Relaxed structures from a DFT study of SiBr2 adsorbed on Si-terminated C54-TiSi2(111) precovered with 17.6 Si per nm²

They can include metastable forms and reference structures, such as a clean host or a free molecule. Learned potentials proposed many of the starting structures, and made any amorphous part.

A slab (Br2Si73Ti24), relaxed in rev-vdW-DF2 with the first 30 atoms held:
99
Lattice="11.8869 0 0 -3.2621 11.4608 0 0 0 25" pbc="T T F"
Si 0.07 2.651 6
Si 6.014 2.651 6
Si 2.945 6.471 6
Si 8.889 6.471 6
Si -0.123 10.292 6
Si 5.82 10.292 6
Si 3.042 1.896 6.934
Si 8.986 1.896 6.934
Si -0.026 5.716 6.934
Si 5.917 5.716 6.934
Si 2.849 9.536 6.934
Si 8.792 9.536 6.934
Ti 5.072 0.384 7.256
Ti 11.016 0.384 7.256
Ti 2.004 4.204 7.256
Ti 7.947 4.204 7.256
Ti -1.065 8.024 7.256
Ti 4.879 8.024 7.256
Ti -0.968 3.448 8.19
Ti 4.975 3.448 8.19
Ti 1.907 7.269 8.19
Ti 7.85 7.269 8.19
Ti -1.162 11.089 8.19
Ti 4.782 11.089 8.19
Si 1.062 1.936 8.512
Si 7.005 1.936 8.512
Si 3.937 5.757 8.512
Si 9.88 5.757 8.512
Si 0.868 9.577 8.512
Si 6.812 9.577 8.512
Si 3.996 1.218 9.415
Si 9.957 1.211 9.43
Si 0.935 5.034 9.424
Si 6.852 5.011 9.43
Si -2.127 8.853 9.41
Si 3.789 8.859 9.422
Si 2.908 3.468 9.745
Si 8.845 3.482 9.731
Si -0.169 7.28 9.664
Si 5.751 7.289 9.687
Si 2.698 11.121 9.694
Si 8.653 11.09 9.704
Si 5.893 2.671 10.616
Si 2.922 6.548 10.617
Si 8.838 6.486 10.618
Si -0.231 10.304 10.604
Si 5.722 10.318 10.639
Si 0.018 2.725 10.658
Ti 2.041 1.143 11.038
Ti 7.956 1.194 11.028
Ti 7.745 8.767 10.964
Ti -1.021 5.01 11.097
Ti 4.869 4.957 11.069
Ti 1.8 8.838 11.084
Ti 4.907 0.34 11.936
Ti -1.177 8.009 11.879
Ti 10.887 0.369 11.965
Ti 1.897 4.215 11.995
Si 6.806 6.516 11.976
Si 0.939 6.575 11.95
Ti 4.774 7.983 12.009
Si 9.894 2.73 12.116
Ti 7.852 4.196 12.057
Si -2.223 10.295 12.095
Si 3.749 10.396 12.065
Si 3.957 2.703 12.268
Si 0.845 2.009 12.988
Si 6.67 1.914 13.095
Si 6.703 9.675 13.062
Si 3.566 5.911 13.154
Si 0.518 9.614 13.211
Si 9.857 5.818 13.313
Si 8.566 8.036 13.276
Si 8.752 0.474 13.425
Si 2.691 8.361 13.521
Si 2.669 0.354 13.552
Si 5.594 4.12 13.579
Si 0.251 5.339 13.871
Si 7.46 5.816 14.262
Si -2.92 11.16 14.286
Si 10.726 1.619 14.514
Si 9.023 3.381 14.457
Si 3.916 10.345 14.508
Si 5.32 6.767 14.594
Si 3.247 3.49 14.69
Si 0.846 3.339 14.909
Si 1.612 6.938 15.115
Si 6.051 0.835 15.152
Si 5.754 8.965 15.169
Si -1.907 7.74 15.276
Si 3.764 1.241 15.433
Si 6.856 3.039 15.45
Si 0.177 8.849 15.465
Si 8.127 9.251 15.459
Si 9.282 5.469 15.781
Si 3.545 5.635 15.781
Si 0.141 10.835 16.858
Br -1.787 10.936 18.044
Br 1.834 10.669 18.359

A slab (Br2Si73Ti24), relaxed in rev-vdW-DF2 with the first 30 atoms held:
99
Lattice="11.8869 0 0 -3.2621 11.4608 0 0 0 25" pbc="T T F"
Si 0.07 2.651 6
Si 6.014 2.651 6
Si 2.945 6.471 6
Si 8.889 6.471 6
Si -0.123 10.292 6
Si 5.82 10.292 6
Si 3.042 1.896 6.934
Si 8.986 1.896 6.934
Si -0.026 5.716 6.934
Si 5.917 5.716 6.934
Si 2.849 9.536 6.934
Si 8.792 9.536 6.934
Ti 5.072 0.384 7.256
Ti 11.016 0.384 7.256
Ti 2.004 4.204 7.256
Ti 7.947 4.204 7.256
Ti -1.065 8.024 7.256
Ti 4.879 8.024 7.256
Ti -0.968 3.448 8.19
Ti 4.975 3.448 8.19
Ti 1.907 7.269 8.19
Ti 7.85 7.269 8.19
Ti -1.162 11.089 8.19
Ti 4.782 11.089 8.19
Si 1.062 1.936 8.512
Si 7.005 1.936 8.512
Si 3.937 5.757 8.512
Si 9.88 5.757 8.512
Si 0.868 9.577 8.512
Si 6.812 9.577 8.512
Si 4.006 1.185 9.425
Si 9.95 1.187 9.434
Si 0.954 5.042 9.405
Si 6.875 5.024 9.435
Si -2.125 8.819 9.44
Si 3.803 8.847 9.435
Si 2.889 3.441 9.625
Si 8.846 3.451 9.738
Si -0.141 7.276 9.724
Si 5.766 7.279 9.692
Si 8.661 11.065 9.709
Si 2.733 11.115 9.75
Si -0.013 2.685 10.601
Si 5.968 2.696 10.647
Si 2.818 6.506 10.599
Si 8.762 6.492 10.644
Si -0.219 10.305 10.652
Si 5.701 10.304 10.694
Ti -1.069 4.993 10.912
Ti 2.001 1.15 11.031
Ti 4.862 4.99 11.035
Ti 8.002 1.186 11.101
Ti 1.808 8.839 11.056
Ti 7.755 8.787 11.066
Ti 1.906 4.188 11.834
Ti 4.72 7.984 11.932
Ti 4.913 0.399 11.979
Ti 10.964 0.354 11.964
Si 3.932 2.735 11.966
Ti 7.789 4.197 12.045
Ti -1.131 7.963 11.987
Si 9.948 2.76 12.146
Si 6.757 6.553 12.128
Si -2.187 10.285 12.15
Si 0.958 6.532 12.254
Si 3.761 10.389 12.288
Si 9.708 5.785 13.042
Si 0.852 2.115 13.104
Si 6.889 1.88 13.243
Si -0.109 4.38 13.219
Si 3.5 5.816 13.158
Si 6.62 9.607 13.179
Si 0.61 9.655 13.254
Si 5.554 4.21 13.434
Si 2.657 8.171 13.377
Si 2.774 0.43 13.505
Si 8.993 0.519 13.548
Si 8.585 8.059 13.508
Si 9.3 3.63 14.304
Si 4.343 2.04 14.365
Si 2.564 3.685 14.438
Si 7.471 5.98 14.443
Si 5.287 6.99 14.49
Si -2.386 10.878 14.53
Si -0.493 7.261 14.587
Si 11.176 1.184 14.706
Si 3.914 10.595 14.757
Si 7.139 3.592 15.162
Si 5.792 9.115 15.346
Si -0.901 4.918 15.399
Si 1.791 7.073 15.374
Si 1.846 9.426 15.367
Si 6.293 1.322 15.549
Si -2.284 8.758 15.526
Si 3.648 5.539 15.719
Si 0.612 2.96 15.836
Si 7.634 8.952 16.865
Br 7.302 7.095 18.119
Br 7.751 10.722 18.267

A slab (Br2Si73Ti24), relaxed in rev-vdW-DF2 with the first 30 atoms held:
99
Lattice="11.8869 0 0 -3.2621 11.4608 0 0 0 25" pbc="T T F"
Si 0.07 2.651 6
Si 6.014 2.651 6
Si 2.945 6.471 6
Si 8.889 6.471 6
Si -0.123 10.292 6
Si 5.82 10.292 6
Si 3.042 1.896 6.934
Si 8.986 1.896 6.934
Si -0.026 5.716 6.934
Si 5.917 5.716 6.934
Si 2.849 9.536 6.934
Si 8.792 9.536 6.934
Ti 5.072 0.384 7.256
Ti 11.016 0.384 7.256
Ti 2.004 4.204 7.256
Ti 7.947 4.204 7.256
Ti -1.065 8.024 7.256
Ti 4.879 8.024 7.256
Ti -0.968 3.448 8.19
Ti 4.975 3.448 8.19
Ti 1.907 7.269 8.19
Ti 7.85 7.269 8.19
Ti -1.162 11.089 8.19
Ti 4.782 11.089 8.19
Si 1.062 1.936 8.512
Si 7.005 1.936 8.512
Si 3.937 5.757 8.512
Si 9.88 5.757 8.512
Si 0.868 9.577 8.512
Si 6.812 9.577 8.512
Si 3.997 1.204 9.405
Si 9.96 1.215 9.427
Si 0.93 5.042 9.432
Si 6.857 5.021 9.424
Si -2.134 8.836 9.413
Si 3.791 8.854 9.422
Si 2.884 3.463 9.686
Si 8.853 3.485 9.732
Si -0.147 7.282 9.7
Si 5.747 7.281 9.682
Si 2.704 11.126 9.697
Si 8.646 11.078 9.697
Si 2.886 6.533 10.607
Si 8.842 6.486 10.625
Si -0.226 10.294 10.605
Si 5.707 10.312 10.645
Si 0 2.734 10.657
Si 5.954 2.689 10.653
Ti 1.998 1.111 10.979
Ti 7.973 1.188 11.037
Ti 7.733 8.766 10.966
Ti 4.872 4.958 11.058
Ti 1.807 8.846 11.062
Ti -0.992 5.036 11.154
Ti 4.888 0.378 11.913
Ti -1.185 7.999 11.896
Ti 10.886 0.367 11.969
Si 3.878 2.69 12.002
Ti 1.909 4.215 11.96
Si 6.798 6.521 11.975
Ti 4.765 7.988 12
Si 9.902 2.731 12.136
Ti 7.87 4.208 12.062
Si 0.986 6.632 12.117
Si -2.231 10.279 12.08
Si 3.716 10.407 12.106
Si 0.868 1.996 12.965
Si 6.811 1.928 13.128
Si 3.518 5.93 13.127
Si 6.678 9.678 13.057
Si 0.519 9.624 13.18
Si 9.825 5.832 13.322
Si 8.569 8.071 13.307
Si 2.575 0.277 13.514
Si 8.76 0.453 13.468
Si 2.697 8.419 13.519
Si 5.761 4.206 13.624
Si 0.163 5.146 13.843
Si 4.345 1.559 14.328
Si 7.463 5.905 14.301
Si -2.962 11.153 14.297
Si 3.123 3.636 14.403
Si 10.699 1.634 14.487
Si 9.004 3.379 14.492
Si 5.266 6.788 14.58
Si 3.824 10.48 14.56
Si 1.541 6.829 14.95
Si 0.823 3.208 14.963
Si 5.657 9.005 15.139
Si -1.879 7.816 15.33
Si 6.827 2.766 15.357
Si 0.283 8.802 15.418
Si 8.073 9.252 15.476
Si 9.321 5.498 15.758
Si 3.499 5.616 15.76
Si 5.82 0.564 15.886
Si 1.055 10.488 16.968
Br 2.477 0.14 17.699
Br 2.026 9.437 18.719

A slab (Br2Si73Ti24), relaxed in rev-vdW-DF2 with the first 30 atoms held:
99
Lattice="11.8869 0 0 -3.2621 11.4608 0 0 0 25" pbc="T T F"
Si 0.07 2.651 6
Si 6.014 2.651 6
Si 2.945 6.471 6
Si 8.889 6.471 6
Si -0.123 10.292 6
Si 5.82 10.292 6
Si 3.042 1.896 6.934
Si 8.986 1.896 6.934
Si -0.026 5.716 6.934
Si 5.917 5.716 6.934
Si 2.849 9.536 6.934
Si 8.792 9.536 6.934
Ti 5.072 0.384 7.256
Ti 11.016 0.384 7.256
Ti 2.004 4.204 7.256
Ti 7.947 4.204 7.256
Ti -1.065 8.024 7.256
Ti 4.879 8.024 7.256
Ti -0.968 3.448 8.19
Ti 4.975 3.448 8.19
Ti 1.907 7.269 8.19
Ti 7.85 7.269 8.19
Ti -1.162 11.089 8.19
Ti 4.782 11.089 8.19
Si 1.062 1.936 8.512
Si 7.005 1.936 8.512
Si 3.937 5.757 8.512
Si 9.88 5.757 8.512
Si 0.868 9.577 8.512
Si 6.812 9.577 8.512
Si 4.006 1.206 9.413
Si 9.945 1.197 9.437
Si 0.949 5.024 9.434
Si 6.863 5.024 9.428
Si -2.119 8.841 9.433
Si 3.804 8.837 9.429
Si 2.918 3.454 9.717
Si 8.829 3.46 9.716
Si -0.153 7.271 9.712
Si 5.761 7.294 9.698
Si 2.728 11.089 9.662
Si 8.66 11.08 9.735
Si -0.011 2.68 10.65
Si 5.91 2.695 10.61
Si 2.875 6.518 10.6
Si 8.812 6.529 10.585
Si -0.267 10.291 10.612
Si 5.7 10.307 10.66
Ti 2.025 1.147 11.009
Ti -1.068 4.967 11.003
Ti 1.777 8.828 11.032
Ti 7.754 8.808 10.993
Ti 7.931 1.175 11.058
Ti 4.888 5.008 11.072
Ti 4.968 0.356 11.806
Ti 10.906 0.378 11.989
Ti 1.922 4.169 11.965
Ti 7.798 4.176 12.023
Ti -1.162 8.035 11.962
Ti 4.773 7.982 12.027
Si 9.859 2.722 12.11
Si 0.952 6.566 12.149
Si 6.863 6.584 12.059
Si 4.003 2.695 12.22
Si 3.708 10.346 12.16
Si -2.142 10.381 12.393
Si 0.908 1.908 13.043
Si 9.642 5.862 13.017
Si 6.672 9.659 13.089
Si 6.625 1.876 13.183
Si 3.438 5.898 13.18
Si 0.569 9.677 13.217
Si 2.986 0.469 13.348
Si 8.733 0.443 13.415
Si -0.113 4.824 13.446
Si 8.627 8.137 13.396
Si 2.626 8.201 13.369
Si 5.618 4.14 13.504
Si 7.538 5.795 14.337
Si -0.41 7.052 14.433
Si 10.646 1.588 14.461
Si 9.116 3.458 14.458
Si 3.169 3.571 14.496
Si 5.317 6.692 14.544
Si 3.771 10.491 14.616
Si 8.687 11.06 14.645
Si 0.801 3.295 14.94
Si 5.529 8.925 15.032
Si 1.738 9.378 15.345
Si 3.645 1.394 15.387
Si 6.917 3.2 15.372
Si 1.78 7.033 15.379
Si 6.04 1.024 15.486
Si 9.704 5.569 15.505
Si 7.901 8.979 15.526
Si 3.625 5.541 15.804
Si 1.721 0.311 16.286
Br -0.916 9.766 17.226
Br 0.653 1.361 18.003

A slab (Si72Ti24), relaxed in rev-vdW-DF2 with the first 30 atoms held:
96
Lattice="11.8869 0 0 -3.2621 11.4608 0 0 0 25" pbc="T T F"
Si 0.07 2.651 6
Si 6.014 2.651 6
Si 2.945 6.471 6
Si 8.889 6.471 6
Si -0.123 10.292 6
Si 5.82 10.292 6
Si 3.042 1.896 6.934
Si 8.986 1.896 6.934
Si -0.026 5.716 6.934
Si 5.917 5.716 6.934
Si 2.849 9.536 6.934
Si 8.792 9.536 6.934
Ti 5.072 0.384 7.256
Ti 11.016 0.384 7.256
Ti 2.004 4.204 7.256
Ti 7.947 4.204 7.256
Ti -1.065 8.024 7.256
Ti 4.879 8.024 7.256
Ti -0.968 3.448 8.19
Ti 4.975 3.448 8.19
Ti 1.907 7.269 8.19
Ti 7.85 7.269 8.19
Ti -1.162 11.089 8.19
Ti 4.782 11.089 8.19
Si 1.062 1.936 8.512
Si 7.005 1.936 8.512
Si 3.937 5.757 8.512
Si 9.88 5.757 8.512
Si 0.868 9.577 8.512
Si 6.812 9.577 8.512
Si 4.001 1.192 9.422
Si 9.949 1.203 9.428
Si 0.949 5.042 9.411
Si 6.866 5.025 9.425
Si -2.127 8.82 9.425
Si 3.799 8.845 9.428
Si 2.893 3.444 9.614
Si -0.145 7.271 9.701
Si 5.758 7.284 9.71
Si 2.715 11.117 9.733
Si 8.651 11.063 9.691
Si 8.847 3.479 9.757
Si -0.032 2.691 10.591
Si 2.826 6.507 10.615
Si -0.24 10.311 10.62
Si 5.98 2.699 10.652
Si 8.784 6.465 10.663
Si 5.73 10.291 10.703
Ti 1.988 1.163 11.026
Ti -1.033 5.016 11.018
Ti 4.875 4.98 11.021
Ti 1.787 8.831 11.011
Ti 7.777 8.761 11.032
Ti 7.997 1.174 11.089
Ti 1.918 4.192 11.808
Ti 10.94 0.351 11.94
Si 3.925 2.734 11.948
Ti -1.19 7.987 11.902
Ti 4.884 0.409 11.982
Ti 4.728 7.985 12.015
Si 9.946 2.746 12.143
Ti 7.824 4.19 12.108
Si 6.784 6.532 12.127
Si -2.198 10.306 12.135
Si 3.7 10.392 12.148
Si 0.956 6.589 12.282
Si 0.811 2.1 13.077
Si 3.511 5.826 13.121
Si 6.703 9.583 13.132
Si 0.566 9.674 13.14
Si 6.899 1.882 13.241
Si 9.862 5.784 13.253
Si 0.057 4.47 13.39
Si 2.601 8.215 13.374
Si 2.696 0.42 13.525
Si 8.89 0.374 13.491
Si 5.562 4.218 13.47
Si 8.655 8.116 13.592
Si 4.369 2.009 14.317
Si 9.487 3.332 14.443
Si 2.604 3.644 14.375
Si 7.581 5.942 14.394
Si -0.708 8.12 14.535
Si 11.001 1.153 14.571
Si 3.555 10.637 14.575
Si -2.502 10.84 14.56
Si 5.257 6.636 14.653
Si 5.214 8.942 14.765
Si 1.309 6.757 14.899
Si 7.264 3.583 15.111
Si 1.598 9.173 15.382
Si 0.48 2.963 15.542
Si -0.971 5.049 15.487
Si 6.271 1.341 15.581
Si 3.29 5.548 15.699
Si 9.289 8.831 15.825
